Relaxed surfaces of CN2ZrHf2 (C2/c)

Miller indices refer to the conventional cell with roughly a = 5.6 Å, b = 9.7 Å, c = 5.6 Å, beta = 109.5°. A slab's termination, or an adsorbate's site, needn't be the most stable one. Unless it was free, the lattice is the bulk crystal's, which may come from another functional.

A (131) slab (8 C, 16 Hf, 16 N and 8 Zr atoms), relaxed in r2SCAN:
48
Lattice="7.2518 0 0 2.9126 8.7134 0 0 0 21.9339" pbc="T T F"
N 5.429 1.803 7.519
C 4.01 4.709 7.507
C 6.881 6.19 7.46
N 2.566 0.365 7.56
Zr 7.608 1.093 7.638
Hf 3.287 2.558 7.636
N 1.086 3.247 7.568
Hf 6.169 4.018 7.647
Zr 9.069 5.446 7.624
Hf 4.72 6.877 7.633
N 9.786 7.651 7.551
Hf 7.605 8.33 7.653
N 4.695 6.9 9.71
N 7.626 8.337 9.74
C 0.381 1.081 9.778
C 3.25 2.553 9.753
N 6.173 4.003 9.752
N 1.84 5.446 9.759
Hf 2.534 0.391 9.878
Zr 5.439 1.821 9.886
Hf 1.102 3.244 9.877
Hf 3.983 4.699 9.864
Zr 6.891 6.166 9.864
Hf 2.559 7.642 9.873
Zr 4.725 6.892 12.048
Hf 7.606 1.072 12.061
Zr 3.273 2.547 12.069
Hf 6.181 4.014 12.07
Hf 9.063 5.469 12.057
Hf 7.63 8.323 12.056
N 2.538 0.377 12.194
N 5.469 1.813 12.224
N 8.324 3.268 12.175
N 3.992 4.711 12.182
C 6.915 6.161 12.18
C 9.783 7.632 12.156
Hf 2.559 0.384 14.281
Hf 5.444 1.837 14.301
Zr 1.095 3.267 14.31
Hf 3.995 4.696 14.287
Hf 6.877 6.155 14.298
Zr 2.556 7.621 14.296
N 0.378 1.062 14.383
C 6.155 4.004 14.427
N 9.078 5.466 14.366
N 4.736 6.911 14.414
N 7.599 8.349 14.374
C 3.283 2.523 14.473

A (131) slab with CO added as an adsorbate (9 C, 16 Hf, 16 N, 1 O and 8 Zr atoms), relaxed in r2SCAN with the first 24 atoms held:
50
Lattice="7.2518 0 0 2.9126 8.7134 0 0 0 21.9339" pbc="T T F"
C 6.881 6.19 6.21
N 2.566 0.365 6.31
N 5.429 1.803 6.269
N 1.086 3.247 6.318
C 4.01 4.709 6.257
N 9.786 7.651 6.301
Zr 7.608 1.093 6.388
Hf 3.287 2.558 6.386
Hf 6.169 4.018 6.397
Zr 9.069 5.446 6.374
Hf 4.72 6.877 6.383
Hf 7.605 8.33 6.403
C 0.381 1.081 8.528
C 3.25 2.553 8.503
N 6.173 4.003 8.502
N 1.84 5.446 8.509
N 4.695 6.9 8.46
N 7.626 8.337 8.49
Hf 2.534 0.391 8.628
Zr 5.439 1.821 8.636
Hf 1.102 3.244 8.627
Hf 3.983 4.699 8.614
Zr 6.891 6.166 8.614
Hf 2.559 7.642 8.623
Hf 0.369 1.075 10.83
Zr 3.269 2.527 10.837
Hf 6.195 4.004 10.816
Hf 9.057 5.457 10.805
Zr 4.728 6.905 10.784
Hf 7.618 8.322 10.795
N 3.995 4.711 10.939
C 6.914 6.157 10.93
C 9.781 7.629 10.905
N 2.534 0.37 10.958
N 5.471 1.811 10.993
N 8.322 3.277 10.951
Hf 4.022 4.768 13.017
Hf 6.894 6.148 13.046
Zr 9.778 7.614 13.041
Hf 2.565 0.268 13.128
N 7.571 1.052 13.084
Hf 5.494 1.813 13.056
N 9.07 5.473 13.097
N 7.609 8.336 13.116
C 3.323 2.572 13.224
Zr 8.293 3.324 13.224
C 6.152 4.004 13.179
N 4.739 6.91 13.181
C 2.693 2.045 14.419
O 1.942 2.833 15.152

A (131) slab with CO added as an adsorbate (9 C, 16 Hf, 16 N, 1 O and 8 Zr atoms), relaxed in r2SCAN with the first 24 atoms held:
50
Lattice="7.2518 0 0 2.9126 8.7134 0 0 0 21.9339" pbc="T T F"
C 6.881 6.19 6.21
N 2.566 0.365 6.31
N 5.429 1.803 6.269
N 1.086 3.247 6.318
C 4.01 4.709 6.257
N 9.786 7.651 6.301
Zr 7.608 1.093 6.388
Hf 3.287 2.558 6.386
Hf 6.169 4.018 6.397
Zr 9.069 5.446 6.374
Hf 4.72 6.877 6.383
Hf 7.605 8.33 6.403
C 0.381 1.081 8.528
C 3.25 2.553 8.503
N 6.173 4.003 8.502
N 1.84 5.446 8.509
N 4.695 6.9 8.46
N 7.626 8.337 8.49
Hf 2.534 0.391 8.628
Zr 5.439 1.821 8.636
Hf 1.102 3.244 8.627
Hf 3.983 4.699 8.614
Zr 6.891 6.166 8.614
Hf 2.559 7.642 8.623
Hf 7.589 1.067 10.813
Zr 3.276 2.517 10.843
Hf 6.181 3.994 10.815
Hf 9.068 5.471 10.793
Zr 4.736 6.909 10.778
Hf 7.619 8.335 10.835
N 8.329 3.268 10.937
N 3.993 4.707 10.937
C 6.917 6.158 10.92
C 9.781 7.628 10.909
N 2.531 0.37 10.956
N 5.475 1.809 11.002
Hf 4.035 4.771 13.014
Hf 6.9 6.152 13.037
Zr 9.762 7.596 13.048
Hf 2.476 0.286 13.122
N 0.36 1.068 13.139
Zr 8.326 3.312 13.064
N 1.828 5.462 13.112
N 7.621 8.298 13.05
Hf 5.544 1.844 13.209
C 3.295 2.588 13.244
C 6.18 4.015 13.158
N 4.738 6.908 13.179
C 3.483 1.752 14.414
O 4.574 1.863 15.136

A (131) slab with CO added as an adsorbate (9 C, 16 Hf, 16 N, 1 O and 8 Zr atoms), relaxed in r2SCAN with the first 24 atoms held:
50
Lattice="7.2518 0 0 2.9126 8.7134 0 0 0 21.9339" pbc="T T F"
C 6.881 6.19 6.21
N 2.566 0.365 6.31
N 5.429 1.803 6.269
N 1.086 3.247 6.318
C 4.01 4.709 6.257
N 9.786 7.651 6.301
Zr 7.608 1.093 6.388
Hf 3.287 2.558 6.386
Hf 6.169 4.018 6.397
Zr 9.069 5.446 6.374
Hf 4.72 6.877 6.383
Hf 7.605 8.33 6.403
C 0.381 1.081 8.528
C 3.25 2.553 8.503
N 6.173 4.003 8.502
N 1.84 5.446 8.509
N 4.695 6.9 8.46
N 7.626 8.337 8.49
Hf 2.534 0.391 8.628
Zr 5.439 1.821 8.636
Hf 1.102 3.244 8.627
Hf 3.983 4.699 8.614
Zr 6.891 6.166 8.614
Hf 2.559 7.642 8.623
Hf 0.376 1.076 10.823
Zr 3.288 2.539 10.832
Hf 6.175 4.005 10.841
Hf 9.062 5.459 10.82
Zr 4.721 6.892 10.809
Hf 7.611 8.324 10.817
C 6.906 6.154 10.942
C 9.775 7.631 10.912
N 2.535 0.354 10.981
N 5.495 1.801 10.992
N 8.311 3.287 10.951
N 3.996 4.721 10.982
C 3.363 2.5 12.948
Zr 9.787 7.601 13.044
N 7.601 1.051 13.115
Hf 5.49 1.797 13.084
N 9.047 5.503 13.06
Hf 6.872 6.149 13.06
N 7.6 8.329 13.115
Hf 2.544 0.384 13.191
Zr 1.129 3.291 13.214
C 6.162 3.985 13.224
Hf 3.96 4.685 13.19
N 4.728 6.91 13.178
C 3.028 2.302 14.329
O 2.813 3.577 14.877

A (131) slab with CO added as an adsorbate (9 C, 16 Hf, 16 N, 1 O and 8 Zr atoms), relaxed in r2SCAN with the first 24 atoms held:
50
Lattice="7.2518 0 0 2.9126 8.7134 0 0 0 21.9339" pbc="T T F"
C 6.881 6.19 6.21
N 2.566 0.365 6.31
N 5.429 1.803 6.269
N 1.086 3.247 6.318
C 4.01 4.709 6.257
N 9.786 7.651 6.301
Zr 7.608 1.093 6.388
Hf 3.287 2.558 6.386
Hf 6.169 4.018 6.397
Zr 9.069 5.446 6.374
Hf 4.72 6.877 6.383
Hf 7.605 8.33 6.403
C 0.381 1.081 8.528
C 3.25 2.553 8.503
N 6.173 4.003 8.502
N 1.84 5.446 8.509
N 4.695 6.9 8.46
N 7.626 8.337 8.49
Hf 2.534 0.391 8.628
Zr 5.439 1.821 8.636
Hf 1.102 3.244 8.627
Hf 3.983 4.699 8.614
Zr 6.891 6.166 8.614
Hf 2.559 7.642 8.623
Hf 7.605 1.072 10.809
Zr 3.287 2.576 10.838
Hf 6.16 4.026 10.836
Hf 9.075 5.466 10.825
Zr 4.721 6.873 10.811
Hf 7.625 8.316 10.8
N 2.536 0.376 10.943
N 8.33 3.272 10.929
N 3.994 4.723 10.892
C 6.915 6.16 10.937
C 9.782 7.63 10.915
N 5.471 1.813 10.982
Hf 2.559 0.383 13.03
N 0.38 1.06 13.128
Hf 5.452 1.823 13.059
Zr 1.091 3.264 13.067
Hf 4 4.686 13.129
N 9.067 5.469 13.096
Hf 6.884 6.16 13.051
N 4.743 6.931 13.133
Zr 2.56 7.62 13.054
N 7.603 8.348 13.122
C 3.279 2.501 13.223
C 6.171 3.995 13.181
C 4.083 4.411 15.406
O 4.163 4.158 16.518

A (10-1) slab (8 C, 16 Hf, 16 N and 8 Zr atoms), relaxed in r2SCAN:
48
Lattice="6.4777 0 0 0 9.7365 0 0 0 21.9601" pbc="T T F"
C 0.82 0.763 7.489
C 4.058 4.105 7.489
N 4.034 0.754 7.566
Zr 2.429 2.433 7.602
Zr 5.668 2.436 7.602
N 0.795 4.114 7.566
N 0.81 7.308 7.554
N 4.049 7.296 7.554
Hf 2.432 5.678 7.658
Hf 5.659 5.666 7.674
Hf 2.42 8.939 7.674
Hf 5.671 8.926 7.658
N 2.428 2.433 9.706
N 5.667 2.435 9.706
C 2.43 5.642 9.777
N 5.666 5.626 9.759
N 2.427 8.978 9.759
C 5.669 8.962 9.777
Hf 0.797 0.816 9.872
Hf 4.059 0.807 9.882
Hf 0.82 4.062 9.882
Hf 4.035 4.052 9.872
Zr 0.808 7.3 9.92
Zr 4.046 7.305 9.92
Zr 2.429 2.437 12.04
Zr 5.668 2.431 12.04
Hf 2.417 5.675 12.078
Hf 5.679 5.685 12.088
Hf 2.44 8.92 12.088
Hf 5.656 8.93 12.078
N 0.81 0.758 12.201
C 4.045 0.774 12.183
C 0.807 4.094 12.183
N 4.049 4.11 12.201
N 0.809 7.303 12.254
N 4.048 7.301 12.254
Hf 0.817 0.798 14.286
Hf 4.044 0.81 14.302
Hf 0.805 4.058 14.302
Hf 4.056 4.07 14.286
N 2.427 2.428 14.406
N 5.666 2.44 14.406
N 2.441 5.622 14.394
Zr 0.807 7.304 14.358
Zr 4.046 7.301 14.358
N 5.68 8.982 14.394
C 5.656 5.631 14.471
C 2.417 8.974 14.471

A (10-1) slab with CO added as an adsorbate (9 C, 16 Hf, 16 N, 1 O and 8 Zr atoms), relaxed in r2SCAN with the first 24 atoms held:
50
Lattice="6.4777 0 0 0 9.7365 0 0 0 21.9601" pbc="T T F"
C 0.82 0.763 6.239
C 4.058 4.105 6.239
N 4.034 0.754 6.316
N 0.795 4.114 6.316
N 0.81 7.308 6.304
N 4.049 7.296 6.304
Zr 2.429 2.433 6.352
Zr 5.668 2.436 6.352
Hf 2.432 5.678 6.408
Hf 5.659 5.666 6.424
Hf 2.42 8.939 6.424
Hf 5.671 8.926 6.408
N 2.428 2.433 8.456
N 5.667 2.435 8.456
C 2.43 5.642 8.527
N 5.666 5.626 8.509
N 2.427 8.978 8.509
C 5.669 8.962 8.527
Hf 0.797 0.816 8.622
Hf 4.059 0.807 8.632
Hf 0.82 4.062 8.632
Hf 4.035 4.052 8.622
Zr 0.808 7.3 8.67
Zr 4.046 7.305 8.67
Zr 2.432 2.447 10.772
Zr 5.657 2.44 10.781
Hf 2.447 8.909 10.828
Hf 5.643 8.915 10.82
N 0.807 0.762 10.938
C 4.043 0.778 10.924
C 0.808 4.09 10.936
Hf 2.432 5.674 10.85
Hf 5.665 5.666 10.864
N 4.047 4.1 10.95
N 0.813 7.307 11.002
N 4.04 7.31 11.026
Hf 0.803 0.803 13.017
Hf 4.049 0.806 13.042
Hf 0.835 4.02 13.041
N 5.665 2.428 13.144
Hf 4.017 3.973 13.127
N 2.388 5.635 13.113
Zr 0.836 7.356 13.099
N 5.681 9.002 13.127
N 2.423 2.436 13.166
C 5.694 5.655 13.168
Zr 4.011 7.374 13.241
C 2.419 8.988 13.218
C 4.974 5.487 14.411
O 4.717 6.533 15.156

A (10-1) slab with CO added as an adsorbate (9 C, 16 Hf, 16 N, 1 O and 8 Zr atoms), relaxed in r2SCAN with the first 24 atoms held:
50
Lattice="6.4777 0 0 0 9.7365 0 0 0 21.9601" pbc="T T F"
C 0.82 0.763 6.239
C 4.058 4.105 6.239
N 4.034 0.754 6.316
N 0.795 4.114 6.316
N 0.81 7.308 6.304
N 4.049 7.296 6.304
Zr 2.429 2.433 6.352
Zr 5.668 2.436 6.352
Hf 2.432 5.678 6.408
Hf 5.659 5.666 6.424
Hf 2.42 8.939 6.424
Hf 5.671 8.926 6.408
N 2.428 2.433 8.456
N 5.667 2.435 8.456
C 2.43 5.642 8.527
N 5.666 5.626 8.509
N 2.427 8.978 8.509
C 5.669 8.962 8.527
Hf 0.797 0.816 8.622
Hf 4.059 0.807 8.632
Hf 0.82 4.062 8.632
Hf 4.035 4.052 8.622
Zr 0.808 7.3 8.67
Zr 4.046 7.305 8.67
Zr 2.44 2.443 10.783
Zr 5.653 2.437 10.794
Hf 2.428 8.896 10.85
Hf 5.649 8.913 10.826
N 0.804 0.765 10.95
C 4.043 0.771 10.93
C 0.819 4.079 10.924
Hf 2.426 5.68 10.854
Hf 5.681 5.668 10.85
N 4.038 4.089 10.97
N 0.816 7.302 11.043
N 4.028 7.321 11.025
Hf 0.805 0.79 13.029
Hf 4.048 0.806 13.045
Hf 0.823 4.004 13.049
C 5.701 5.597 12.956
N 5.664 2.421 13.133
N 5.677 9.024 13.1
N 2.434 2.447 13.159
Hf 4.037 4.069 13.188
N 2.396 5.617 13.155
Zr 0.762 7.335 13.237
Zr 4.048 7.313 13.223
C 2.411 8.961 13.231
C 5.328 5.556 14.331
O 5.662 6.747 14.937

A (10-1) slab with CO added as an adsorbate (9 C, 16 Hf, 16 N, 1 O and 8 Zr atoms), relaxed in r2SCAN with the first 24 atoms held:
50
Lattice="6.4777 0 0 0 9.7365 0 0 0 21.9601" pbc="T T F"
C 0.82 0.763 6.239
C 4.058 4.105 6.239
N 4.034 0.754 6.316
N 0.795 4.114 6.316
N 0.81 7.308 6.304
N 4.049 7.296 6.304
Zr 2.429 2.433 6.352
Zr 5.668 2.436 6.352
Hf 2.432 5.678 6.408
Hf 5.659 5.666 6.424
Hf 2.42 8.939 6.424
Hf 5.671 8.926 6.408
N 2.428 2.433 8.456
N 5.667 2.435 8.456
C 2.43 5.642 8.527
N 5.666 5.626 8.509
N 2.427 8.978 8.509
C 5.669 8.962 8.527
Hf 0.797 0.816 8.622
Hf 4.059 0.807 8.632
Hf 0.82 4.062 8.632
Hf 4.035 4.052 8.622
Zr 0.808 7.3 8.67
Zr 4.046 7.305 8.67
Zr 2.42 2.421 10.796
Zr 5.688 2.421 10.789
Hf 2.425 5.682 10.836
Hf 5.671 8.929 10.837
C 4.061 0.787 10.925
C 0.811 4.092 10.934
Hf 5.665 5.694 10.851
Hf 2.433 8.934 10.857
N 0.807 0.778 10.968
N 4.043 4.098 10.961
N 0.798 7.291 10.995
N 4.054 7.295 11.032
Hf 0.811 4.051 13.048
Hf 4.048 4.065 13.044
C 2.417 8.975 12.954
Hf 4.1 0.818 13.057
N 2.442 5.604 13.138
Zr 0.799 7.268 13.136
N 5.682 8.966 13.122
Hf 0.812 0.811 13.237
N 2.438 2.425 13.152
N 5.677 2.415 13.166
C 5.646 5.648 13.225
Zr 4.024 7.316 13.265
C 2.512 8.841 14.369
O 1.615 9.642 15.033

A (10-1) slab with CO added as an adsorbate (9 C, 16 Hf, 16 N, 1 O and 8 Zr atoms), relaxed in r2SCAN with the first 24 atoms held:
50
Lattice="6.4777 0 0 0 9.7365 0 0 0 21.9601" pbc="T T F"
C 0.82 0.763 6.239
C 4.058 4.105 6.239
N 4.034 0.754 6.316
N 0.795 4.114 6.316
N 0.81 7.308 6.304
N 4.049 7.296 6.304
Zr 2.429 2.433 6.352
Zr 5.668 2.436 6.352
Hf 2.432 5.678 6.408
Hf 5.659 5.666 6.424
Hf 2.42 8.939 6.424
Hf 5.671 8.926 6.408
N 2.428 2.433 8.456
N 5.667 2.435 8.456
C 2.43 5.642 8.527
N 5.666 5.626 8.509
N 2.427 8.978 8.509
C 5.669 8.962 8.527
Hf 0.797 0.816 8.622
Hf 4.059 0.807 8.632
Hf 0.82 4.062 8.632
Hf 4.035 4.052 8.622
Zr 0.808 7.3 8.67
Zr 4.046 7.305 8.67
Zr 2.418 2.419 10.804
Zr 5.678 2.419 10.798
Hf 2.417 5.675 10.82
Hf 5.68 5.682 10.83
Hf 5.669 8.949 10.84
N 0.809 0.766 10.907
C 4.045 0.778 10.936
C 0.808 4.09 10.932
N 4.049 4.105 10.942
Hf 2.421 8.946 10.857
N 0.81 7.306 11
N 4.046 7.304 10.987
Hf 4.055 4.066 13.028
Hf 0.825 0.801 13.125
Hf 4.054 0.814 13.058
N 2.445 2.448 13.145
N 5.659 2.451 13.14
Hf 0.807 4.059 13.052
N 2.442 5.625 13.138
Zr 0.804 7.297 13.109
Zr 4.049 7.3 13.095
N 5.666 8.962 13.133
C 5.658 5.635 13.212
C 2.434 8.955 13.219
C 1.062 0.564 15.406
O 1.271 0.35 16.51
